Relaxed structures from a DFT study of B on C's site next to B on C's site in SiC (P63mc)

They can include metastable forms and reference structures, such as a clean host or a free molecule. Learned potentials proposed many of the starting structures, and made any amorphous part.

A periodic cell (B2C198Si200), relaxed in DD-r2SCAN (15.1% exact exchange):
400
Lattice="15.3472 0 0 -7.6736 13.291 0 0 0 20.0951" pbc="T T T"
Si 10.74 2.665 0
Si 0.008 5.31 -0.002
Si 3.075 5.313 -0.001
Si 1.544 7.971 -0.002
Si 1.527 13.29 0
B -4.462 8.08 1.836
B -3.09 10.457 1.836
C 3.038 0.001 1.884
C 9.195 -0.001 1.886
C 12.261 0.01 1.883
C 15.319 0.019 1.883
C 4.604 2.649 1.883
C 1.535 2.652 1.884
C 7.673 2.658 1.883
C 10.737 2.671 1.886
C 13.811 2.657 1.883
C -3.042 5.301 1.886
C 0.025 5.292 1.884
C 3.082 5.309 1.885
C 6.146 5.321 1.883
C 9.236 5.362 1.881
C -1.44 7.92 1.88
C 1.568 7.965 1.884
C 4.61 7.977 1.884
C 7.657 8.002 1.884
C 0.027 10.617 1.886
C 3.07 10.635 1.883
C 6.108 10.647 1.883
C 9.125 10.681 1.891
C -1.56 13.244 1.881
Si -0.008 1.78 2.514
Si 3.063 1.772 2.514
Si 6.127 1.759 2.516
Si 9.208 1.772 2.513
Si 12.272 1.78 2.512
Si -1.519 4.421 2.513
Si 1.549 4.418 2.513
Si 4.613 4.425 2.513
Si 7.679 4.447 2.516
Si 10.76 4.448 2.516
Si -2.978 7.07 2.54
Si 0.054 7.058 2.512
Si 3.087 7.082 2.513
Si 6.136 7.094 2.514
Si -1.473 9.676 2.54
Si 1.55 9.738 2.513
Si 4.593 9.75 2.514
Si 7.622 9.77 2.523
Si -6.185 12.438 2.523
Si -0.006 12.381 2.516
Si 3.059 12.406 2.512
Si 6.117 12.418 2.514
Si 9.181 7.154 2.551
Si -3.14 12.396 2.551
Si -4.78 9.848 2.654
C -0.003 1.776 4.405
C 3.069 1.768 4.405
C 6.138 1.766 4.402
C 9.208 1.773 4.403
C 12.275 1.777 4.404
C -1.528 4.429 4.406
C 1.543 4.425 4.404
C 4.611 4.427 4.403
C 7.678 4.434 4.402
C 10.748 4.439 4.407
C -3.044 7.084 4.437
C 0.018 7.078 4.407
C 3.079 7.084 4.404
C 6.142 7.091 4.405
C 9.201 7.099 4.424
C -1.518 9.727 4.437
C 1.539 9.742 4.406
C 4.599 9.748 4.405
C 7.658 9.756 4.416
C -6.154 12.414 4.416
C -3.082 12.406 4.424
C -0.005 12.397 4.407
C 3.064 12.405 4.404
C 6.129 12.411 4.406
C -4.648 9.772 4.485
Si 3.058 0.002 5.04
Si 12.269 0.005 5.026
Si 15.334 0.009 5.033
Si -1.537 2.661 5.027
Si 1.534 2.657 5.027
Si 4.604 2.655 5.025
Si 7.675 2.658 5.022
Si 10.742 2.663 5.025
Si -3.059 5.316 5.037
Si 0.009 5.311 5.028
Si 3.075 5.313 5.025
Si 6.142 5.318 5.025
Si 9.212 5.319 5.029
Si -4.594 7.97 5.038
Si -1.514 7.962 5.049
Si 1.544 7.97 5.028
Si 4.605 7.976 5.027
Si 7.666 7.984 5.04
Si -3.061 10.626 5.038
Si 0.006 10.624 5.037
Si 3.066 10.633 5.027
Si 6.124 10.64 5.033
Si -1.535 13.286 5.029
Si 1.53 13.29 5.025
Si 9.173 10.653 5.075
C 3.064 0 6.918
C 9.206 0.001 6.909
C 12.273 0.003 6.91
C 15.34 0.003 6.916
C 1.534 2.656 6.91
C 4.604 2.657 6.908
C 7.672 2.659 6.906
C 10.741 2.66 6.909
C 13.81 2.659 6.911
C -3.067 5.312 6.919
C 0.003 5.313 6.912
C 3.072 5.315 6.909
C 6.14 5.317 6.908
C 9.209 5.318 6.911
C -4.602 7.974 6.919
C -1.525 7.969 6.927
C 1.539 7.973 6.912
C 4.606 7.976 6.91
C 7.671 7.979 6.918
C -3.068 10.631 6.919
C 0.005 10.633 6.919
C 3.068 10.634 6.911
C 6.132 10.638 6.916
C 9.192 10.642 6.941
C -1.536 13.289 6.911
Si 1.53 0.887 7.543
Si 4.603 0.885 7.54
Si 7.673 0.886 7.537
Si 10.739 0.888 7.538
Si 13.807 0.889 7.541
Si 0 3.543 7.539
Si 3.069 3.543 7.538
Si 6.139 3.544 7.536
Si 9.207 3.545 7.537
Si 12.277 3.543 7.542
Si -1.531 6.198 7.546
Si 1.537 6.201 7.539
Si 4.605 6.203 7.538
Si 7.674 6.204 7.54
Si 10.746 6.201 7.543
Si -3.063 8.857 7.546
Si 0.006 8.86 7.546
Si 3.071 8.862 7.539
Si 6.136 8.865 7.543
Si 9.207 8.862 7.547
Si -4.605 11.519 7.547
Si -1.532 11.517 7.543
Si 1.535 11.521 7.542
Si 4.598 11.522 7.541
Si 7.661 11.526 7.555
C 1.532 0.886 9.431
C 4.604 0.886 9.428
C 7.673 0.887 9.426
C 10.741 0.887 9.427
C 13.809 0.887 9.43
C -0.001 3.543 9.428
C 3.069 3.544 9.427
C 6.139 3.544 9.426
C 9.207 3.544 9.426
C 12.277 3.543 9.43
C -1.533 6.199 9.432
C 1.536 6.202 9.428
C 4.605 6.203 9.427
C 7.673 6.203 9.428
C 10.743 6.201 9.43
C -3.068 8.86 9.432
C 0.004 8.861 9.432
C 3.071 8.862 9.428
C 6.138 8.863 9.431
C 9.208 8.861 9.432
C -4.604 11.519 9.432
C -1.533 11.519 9.43
C 1.536 11.521 9.43
C 4.601 11.521 9.43
C 7.667 11.523 9.438
Si 3.068 0.001 10.049
Si 6.139 0.001 10.048
Si 9.208 0.001 10.049
Si 1.534 2.658 10.049
Si 4.604 2.658 10.047
Si 7.673 2.659 10.047
Si 10.742 2.658 10.049
Si -3.069 5.314 10.05
Si 0.002 5.314 10.049
Si 3.07 5.316 10.048
Si 6.139 5.316 10.047
Si 9.208 5.316 10.048
Si -4.603 7.974 10.049
Si -1.532 7.973 10.049
Si 1.538 7.974 10.049
Si 4.604 7.975 10.049
Si 7.672 7.975 10.049
Si -3.068 10.633 10.049
Si 0.002 10.633 10.05
Si 12.275 0.002 10.05
Si 15.343 0.003 10.053
Si -1.536 2.658 10.05
Si 3.069 10.634 10.05
Si 6.134 10.635 10.053
Si 9.206 10.634 10.05
C -0.002 0.002 11.934
C 3.069 0.002 11.93
C 6.139 0.001 11.93
C 9.208 0.001 11.932
C 12.276 0.001 11.933
C -1.535 2.658 11.933
C 1.535 2.658 11.932
C 4.604 2.659 11.93
C 7.673 2.658 11.93
C 10.742 2.658 11.932
C -3.069 5.315 11.931
C 0.002 5.314 11.93
C 3.071 5.316 11.931
C 6.139 5.316 11.93
C 9.208 5.315 11.93
C -4.604 7.974 11.929
C -1.532 7.973 11.93
C 1.538 7.974 11.93
C 4.604 7.975 11.932
C 7.672 7.975 11.93
C -6.141 10.634 11.931
C -3.069 10.633 11.929
C 0.002 10.633 11.931
C 3.069 10.633 11.933
C 6.136 10.634 11.934
Si 0 1.773 12.561
Si 3.07 1.773 12.558
Si 6.139 1.773 12.559
Si 9.208 1.773 12.561
Si 12.277 1.773 12.561
Si -1.533 4.43 12.559
Si 1.536 4.43 12.56
Si 4.605 4.43 12.56
Si 7.673 4.43 12.559
Si 10.743 4.43 12.559
Si -3.068 7.088 12.555
Si 0.004 7.086 12.555
Si 3.071 7.087 12.56
Si 6.138 7.088 12.558
Si 9.207 7.088 12.555
Si -4.605 9.747 12.554
Si -1.533 9.746 12.555
Si 1.536 9.746 12.559
Si 4.603 9.746 12.561
Si 7.671 9.747 12.557
Si -6.14 12.407 12.557
Si -3.07 12.407 12.555
Si 0 12.405 12.559
Si 3.068 12.405 12.561
Si 6.137 12.406 12.562
C 3.07 1.774 14.446
C 6.139 1.774 14.447
C -1.532 4.43 14.446
C 1.537 4.429 14.449
C 4.605 4.43 14.449
C 7.672 4.429 14.447
C 10.743 4.43 14.447
C -3.068 7.088 14.441
C 0.007 7.084 14.44
C 3.072 7.087 14.449
C 6.137 7.087 14.446
C 9.205 7.087 14.441
C -4.606 9.748 14.439
C -1.533 9.746 14.441
C 1.537 9.745 14.446
C 7.67 9.747 14.444
C -6.141 12.408 14.444
C -3.07 12.408 14.441
C 0 12.405 14.447
C 0 1.773 14.45
C 9.208 1.773 14.45
C 12.277 1.773 14.451
C 4.603 9.746 14.45
C 3.068 12.405 14.451
C 6.137 12.406 14.45
Si -0.001 0.001 15.069
Si 3.069 0.003 15.063
Si 6.138 0.002 15.065
Si 9.207 0 15.071
Si 12.276 0.001 15.071
Si -1.535 2.659 15.07
Si 1.536 2.658 15.07
Si 4.605 2.658 15.07
Si 7.673 2.658 15.071
Si 10.742 2.66 15.071
Si -3.067 5.316 15.063
Si 0.003 5.315 15.067
Si 3.071 5.315 15.07
Si 6.139 5.316 15.07
Si 9.206 5.316 15.065
Si -1.526 7.97 15.052
Si 1.538 7.972 15.067
Si 4.605 7.974 15.07
Si 7.671 7.974 15.063
Si 10.741 7.974 15.055
Si -3.07 10.635 15.055
Si 0.002 10.631 15.063
Si 3.069 10.632 15.07
Si 6.137 10.633 15.069
Si 9.205 10.635 15.057
C 3.068 0.003 16.943
C 6.138 0.002 16.946
C -3.064 5.315 16.943
C 9.206 5.316 16.946
C -1.518 7.965 16.924
C 7.67 7.975 16.943
C 10.74 7.973 16.93
C -3.07 10.636 16.93
C 0.004 10.629 16.943
C 9.201 10.637 16.934
C 9.206 0 16.955
C 12.274 0.002 16.955
C 15.344 0.002 16.953
C -1.535 2.659 16.954
C 1.536 2.657 16.954
C 4.605 2.657 16.954
C 7.673 2.658 16.956
C 10.741 2.66 16.955
C 0.005 5.313 16.951
C 3.073 5.315 16.955
C 6.14 5.317 16.954
C 1.54 7.972 16.951
C 4.606 7.974 16.954
C 3.069 10.633 16.954
C 6.136 10.634 16.953
Si -3.052 8.85 17.526
Si 1.533 0.885 17.58
Si 4.602 0.883 17.578
Si 7.67 0.885 17.583
Si 10.739 0.888 17.584
Si 13.809 0.888 17.582
Si 0.001 3.543 17.581
Si 3.07 3.543 17.583
Si 6.138 3.545 17.583
Si 9.207 3.548 17.583
Si 12.278 3.546 17.582
Si -1.53 6.2 17.574
Si 1.538 6.201 17.582
Si 4.606 6.203 17.583
Si 7.675 6.206 17.578
Si 10.746 6.199 17.561
Si 0.005 8.857 17.574
Si 3.071 8.86 17.581
Si 6.139 8.862 17.58
Si 9.203 8.868 17.558
Si -4.613 11.52 17.558
Si -1.53 11.518 17.561
Si 1.533 11.518 17.582
Si 4.601 11.521 17.582
Si 7.671 11.521 17.579
C 10.75 6.197 19.441
C -3.033 8.84 19.377
C 9.199 8.874 19.437
C -4.621 11.52 19.437
C -1.526 11.516 19.441
C 1.531 0.884 19.472
C 4.598 0.88 19.472
C 7.665 0.884 19.477
C 10.735 0.891 19.475
C 13.805 0.889 19.471
C 0.002 3.54 19.471
C 3.071 3.541 19.474
C 6.137 3.545 19.474
C 12.277 3.547 19.473
C 9.205 3.553 19.477
C -1.524 6.195 19.466
C 1.542 6.199 19.473
C 4.608 6.203 19.474
C 7.676 6.211 19.472
C 0.011 8.855 19.466
C 3.074 8.861 19.471
C 6.139 8.865 19.472
C 1.532 11.518 19.473
C 4.598 11.524 19.471
C 7.666 11.523 19.471
Si -4.583 7.994 20.003
Si -3.076 10.604 20.003
Si 12.269 0.005 20.093
Si 15.338 0.004 20.091
Si -1.537 2.66 20.093
Si 1.535 2.654 20.093
Si 4.604 2.653 20.092
Si 7.672 2.659 20.091
Si -3.064 5.323 20.092
Si 6.144 5.32 20.092
Si 9.219 5.335 20.085
Si -1.521 7.967 20.086
Si 4.608 7.977 20.093
Si 7.68 7.986 20.085
Si -0.003 10.624 20.092
Si 3.067 10.634 20.093
Si 6.131 10.638 20.091
Si 9.204 10.635 20.084
Si -4.611 13.28 20.085
Si -1.546 13.272 20.085

A periodic cell (B2C198Si200, charge -1, net moment 1 μB), relaxed in DD-r2SCAN (15.1% exact exchange):
400
Lattice="15.3472 0 0 -7.6736 13.291 0 0 0 20.0951" pbc="T T T"
Si 9.204 -0.001 0
Si 12.274 0.002 -0.001
Si 15.344 0.001 -0.001
Si -1.536 2.659 -0.001
Si 1.534 2.656 0
Si 4.604 2.654 0
Si 7.673 2.658 -0.001
Si 10.741 2.663 0
Si -3.07 5.321 0.001
Si 0.001 5.315 0.001
Si 3.071 5.316 0.001
Si 6.142 5.319 0.001
Si 9.216 5.326 -0.002
Si -1.535 7.975 0.001
Si 1.537 7.975 0.001
Si 4.605 7.977 0
Si 7.68 7.983 -0.001
Si -6.138 10.632 -0.002
Si -0.004 10.631 0.001
Si 3.068 10.634 -0.001
Si 6.136 10.636 -0.001
Si -4.608 13.281 -0.001
Si -1.539 13.28 -0.002
C 3.046 0.02 1.887
C 6.137 0 1.885
C 9.203 0 1.885
C 12.27 0.005 1.884
C 15.332 0.012 1.884
C -1.533 2.653 1.884
C 1.532 2.661 1.885
C 4.603 2.657 1.885
C 7.673 2.659 1.884
C 10.74 2.663 1.885
C -3.047 5.292 1.886
C 0.015 5.301 1.885
C 3.075 5.313 1.886
C 6.139 5.318 1.885
C 9.208 5.318 1.885
C -1.467 7.936 1.885
B -4.563 7.984 1.866
C 1.556 7.969 1.885
C 4.601 7.976 1.885
C 7.644 7.985 1.887
B -3.057 10.593 1.865
C 0.032 10.626 1.886
C 3.075 10.634 1.884
C 6.12 10.64 1.884
C 9.15 10.666 1.89
Si -0.004 1.775 2.512
Si 3.062 1.777 2.512
Si 6.137 1.77 2.513
Si 9.208 1.773 2.511
Si 12.275 1.776 2.511
Si -1.526 4.421 2.511
Si 1.54 4.425 2.512
Si 4.607 4.429 2.512
Si 7.675 4.433 2.513
Si 10.75 4.442 2.513
Si -3.014 7.074 2.528
Si 0.03 7.071 2.511
Si 3.077 7.086 2.512
Si 6.131 7.093 2.512
Si 9.177 7.109 2.537
Si -1.495 9.706 2.529
Si 1.547 9.744 2.511
Si 4.6 9.749 2.512
Si 7.648 9.757 2.516
Si -6.161 12.422 2.516
Si -3.102 12.422 2.537
Si -0.006 12.393 2.513
Si 3.064 12.406 2.511
Si 6.129 12.411 2.512
Si -4.694 9.798 2.584
C -0.002 1.774 4.405
C 3.067 1.774 4.406
C 6.139 1.773 4.405
C 9.207 1.773 4.404
C 12.276 1.774 4.403
C -1.53 4.427 4.406
C 1.539 4.428 4.405
C 4.606 4.429 4.404
C 7.673 4.43 4.405
C 10.745 4.436 4.407
C -3.047 7.082 4.434
C 0.012 7.081 4.407
C 3.074 7.086 4.405
C 6.136 7.089 4.406
C 9.192 7.086 4.429
C -1.518 9.731 4.434
C 1.54 9.744 4.406
C 4.602 9.747 4.405
C 7.665 9.75 4.411
C -6.146 12.411 4.411
C -3.075 12.421 4.429
C -0.004 12.401 4.407
C 3.067 12.405 4.403
C 6.134 12.408 4.405
C -4.632 9.763 4.46
Si 3.065 0.003 5.034
Si 6.137 0 5.029
Si 9.204 -0.001 5.022
Si 12.274 0.002 5.023
Si 15.343 0.003 5.027
Si -1.535 2.66 5.024
Si 1.534 2.658 5.025
Si 4.604 2.657 5.023
Si 7.673 2.659 5.023
Si 10.742 2.663 5.022
Si -3.062 5.318 5.031
Si 0.004 5.314 5.025
Si 3.072 5.315 5.023
Si 6.14 5.317 5.023
Si 9.207 5.318 5.029
Si -4.601 7.972 5.02
Si -1.522 7.967 5.041
Si 1.539 7.973 5.025
Si 4.604 7.975 5.025
Si 7.668 7.977 5.034
Si -3.066 10.632 5.02
Si 0.002 10.626 5.031
Si 3.068 10.633 5.024
Si 6.134 10.635 5.027
Si 9.193 10.641 5.05
C 3.064 0.002 6.917
C 6.14 0.001 6.914
C 9.208 0.001 6.909
C 12.275 0.002 6.909
C 15.342 0.002 6.913
C 1.534 2.658 6.911
C 4.604 2.658 6.909
C 7.673 2.658 6.909
C 10.742 2.659 6.909
C 13.811 2.658 6.911
C 0.001 5.314 6.911
C 3.07 5.316 6.909
C 6.139 5.317 6.909
C 9.208 5.314 6.914
C 12.279 5.312 6.917
C -4.604 7.973 6.914
C -1.528 7.971 6.925
C 1.537 7.975 6.911
C 4.604 7.976 6.911
C 7.669 7.978 6.917
C -3.067 10.633 6.914
C 0.005 10.634 6.917
C 3.069 10.634 6.911
C 6.135 10.636 6.913
C 9.197 10.639 6.929
Si 1.531 0.887 7.54
Si 4.603 0.885 7.538
Si 7.673 0.887 7.538
Si 10.741 0.887 7.536
Si 13.809 0.888 7.538
Si -0.001 3.544 7.537
Si 3.069 3.544 7.536
Si 6.139 3.544 7.536
Si 9.208 3.544 7.538
Si 12.277 3.543 7.539
Si -1.534 6.2 7.542
Si 1.535 6.202 7.537
Si 4.604 6.203 7.536
Si 7.674 6.204 7.538
Si 10.744 6.203 7.538
Si -3.068 8.86 7.537
Si 0.002 8.861 7.542
Si 3.069 8.862 7.537
Si 6.137 8.864 7.54
Si 9.209 8.861 7.539
Si -4.604 11.518 7.539
Si -1.534 11.518 7.539
Si 1.535 11.52 7.539
Si 4.601 11.521 7.538
Si 7.667 11.523 7.546
C 1.532 0.887 9.43
C 4.604 0.887 9.428
C 7.674 0.887 9.428
C 10.742 0.887 9.427
C 13.81 0.887 9.428
C -0.001 3.543 9.428
C 3.069 3.544 9.427
C 6.139 3.545 9.427
C 9.208 3.543 9.428
C 12.277 3.542 9.43
C -1.534 6.2 9.431
C 1.535 6.202 9.427
C 4.604 6.203 9.427
C 7.673 6.203 9.428
C 10.743 6.201 9.429
C -3.069 8.86 9.429
C 0.002 8.861 9.431
C 3.07 8.862 9.428
C 6.137 8.863 9.43
C 9.207 8.861 9.43
C -4.605 11.52 9.43
C -1.534 11.52 9.429
C 1.536 11.521 9.43
C 4.602 11.521 9.428
C 7.669 11.522 9.434
Si 3.068 0 10.047
Si 6.139 0 10.047
Si 9.208 0.001 10.048
Si 12.276 0.001 10.048
Si -1.536 2.658 10.049
Si 1.534 2.658 10.048
Si 4.604 2.659 10.047
Si 7.673 2.658 10.047
Si 10.742 2.658 10.048
Si -3.07 5.315 10.048
Si 0 5.315 10.048
Si 3.069 5.317 10.047
Si 6.139 5.317 10.047
Si 9.208 5.316 10.047
Si -4.604 7.975 10.047
Si -1.534 7.974 10.047
Si 1.536 7.975 10.048
Si 4.603 7.976 10.048
Si 7.673 7.975 10.047
Si -6.14 10.634 10.047
Si -3.069 10.633 10.047
Si 0.001 10.634 10.048
Si 3.069 10.634 10.049
Si 15.344 0.002 10.05
Si 6.136 10.635 10.05
C -0.002 0.002 11.933
C 3.068 0.002 11.929
C 6.139 0.001 11.93
C 9.208 0.001 11.932
C 12.276 0.001 11.932
C -1.535 2.658 11.932
C 1.534 2.659 11.931
C 4.604 2.659 11.93
C 7.673 2.659 11.931
C 10.742 2.658 11.932
C -3.07 5.315 11.931
C 0.001 5.315 11.93
C 3.07 5.316 11.931
C 6.138 5.316 11.93
C 9.207 5.316 11.93
C -4.605 7.974 11.929
C -1.534 7.974 11.929
C 1.536 7.974 11.93
C 4.603 7.975 11.931
C 7.672 7.975 11.929
C -6.141 10.634 11.93
C -3.069 10.634 11.929
C 0.001 10.634 11.931
C 3.069 10.633 11.932
C 6.136 10.634 11.933
Si 0 1.773 12.561
Si 3.069 1.773 12.559
Si 6.138 1.773 12.559
Si 9.207 1.773 12.561
Si 12.277 1.773 12.561
Si -1.534 4.43 12.559
Si 1.535 4.43 12.56
Si 4.604 4.431 12.56
Si 7.672 4.43 12.559
Si 10.742 4.43 12.559
Si -3.069 7.088 12.557
Si 0.002 7.088 12.557
Si 3.07 7.088 12.56
Si 6.138 7.088 12.559
Si 9.207 7.088 12.556
Si -4.605 9.747 12.556
Si -1.534 9.747 12.557
Si 1.535 9.746 12.559
Si 4.603 9.747 12.561
Si 7.672 9.747 12.558
Si -6.14 12.406 12.558
Si -3.07 12.406 12.556
Si 0 12.406 12.559
Si 3.068 12.405 12.561
Si 6.138 12.406 12.561
C 0 1.773 14.45
C 3.069 1.775 14.447
C 6.138 1.774 14.447
C 9.207 1.773 14.45
C -1.533 4.43 14.446
C 1.536 4.43 14.449
C 4.604 4.431 14.45
C 7.672 4.43 14.447
C 10.742 4.43 14.447
C -3.069 7.088 14.442
C 0.004 7.086 14.442
C 3.07 7.088 14.449
C 6.137 7.088 14.447
C 9.205 7.088 14.442
C -4.606 9.748 14.44
C -1.534 9.747 14.442
C 1.536 9.746 14.447
C 4.603 9.747 14.45
C 7.671 9.747 14.444
C -6.14 12.408 14.444
C -3.07 12.408 14.442
C 0 12.406 14.447
C 3.069 12.405 14.45
C 6.138 12.406 14.45
C 12.277 1.773 14.45
Si 0 0.001 15.071
Si 3.069 0.002 15.066
Si 6.138 0.002 15.067
Si 9.207 0 15.072
Si 12.277 0.001 15.072
Si -1.535 2.659 15.071
Si 1.535 2.659 15.071
Si 4.604 2.659 15.071
Si 7.672 2.659 15.072
Si 10.742 2.66 15.072
Si -3.068 5.317 15.066
Si 0.001 5.316 15.07
Si 3.07 5.316 15.072
Si 6.138 5.317 15.071
Si 9.206 5.317 15.067
Si -1.53 7.972 15.06
Si 1.536 7.974 15.07
Si 4.604 7.974 15.072
Si 7.671 7.974 15.066
Si 10.741 7.974 15.062
Si -6.141 10.634 15.062
Si -3.07 10.635 15.062
Si 0.001 10.631 15.066
Si 3.069 10.632 15.071
Si 6.138 10.633 15.071
C 3.068 0.004 16.945
C 6.138 0.004 16.945
C -3.066 5.315 16.944
C 9.204 5.315 16.945
C -1.524 7.969 16.932
C 7.669 7.974 16.945
C 10.74 7.973 16.935
C -3.07 10.637 16.935
C 0.003 10.631 16.944
C 9.203 10.636 16.936
C -0.002 0.001 16.953
C 9.207 0 16.954
C 12.276 0.001 16.954
C -1.535 2.659 16.953
C 1.535 2.659 16.954
C 4.604 2.658 16.955
C 7.673 2.659 16.954
C 10.742 2.659 16.954
C 0.002 5.315 16.952
C 3.07 5.316 16.955
C 6.139 5.317 16.955
C 1.537 7.973 16.952
C 4.604 7.975 16.954
C 3.069 10.633 16.953
C 6.137 10.634 16.953
Si 1.534 0.886 17.583
Si 4.603 0.884 17.582
Si 7.671 0.886 17.584
Si 10.741 0.888 17.585
Si 13.811 0.887 17.584
Si 0 3.544 17.584
Si 3.069 3.544 17.585
Si 6.138 3.545 17.585
Si 9.207 3.547 17.584
Si 12.278 3.546 17.584
Si -1.534 6.203 17.58
Si 1.535 6.202 17.585
Si 4.605 6.203 17.585
Si 7.675 6.205 17.582
Si 10.744 6.198 17.569
Si -3.06 8.855 17.55
Si 0 8.86 17.581
Si 3.07 8.861 17.584
Si 6.139 8.861 17.583
Si 9.204 8.866 17.568
Si -4.611 11.52 17.568
Si -1.53 11.52 17.569
Si 1.533 11.518 17.584
Si 4.603 11.52 17.584
Si 7.673 11.519 17.582
C 10.745 6.189 19.442
C -3.048 8.848 19.402
C 9.197 8.871 19.441
C -4.619 11.524 19.441
C -1.522 11.524 19.442
C 1.532 0.887 19.472
C 4.601 0.883 19.473
C 7.67 0.887 19.474
C 10.739 0.888 19.474
C 13.809 0.887 19.472
C 0 3.543 19.472
C 3.07 3.543 19.474
C 6.138 3.545 19.474
C 9.206 3.547 19.474
C 12.278 3.544 19.472
C -1.53 6.199 19.469
C 1.537 6.201 19.474
C 4.605 6.203 19.474
C 7.675 6.207 19.473
C 0.005 8.859 19.469
C 3.071 8.861 19.472
C 6.137 8.863 19.472
C 1.535 11.519 19.472
C 4.601 11.521 19.472
C 7.669 11.522 19.471
Si -4.592 7.984 20.042
Si -3.071 10.618 20.042
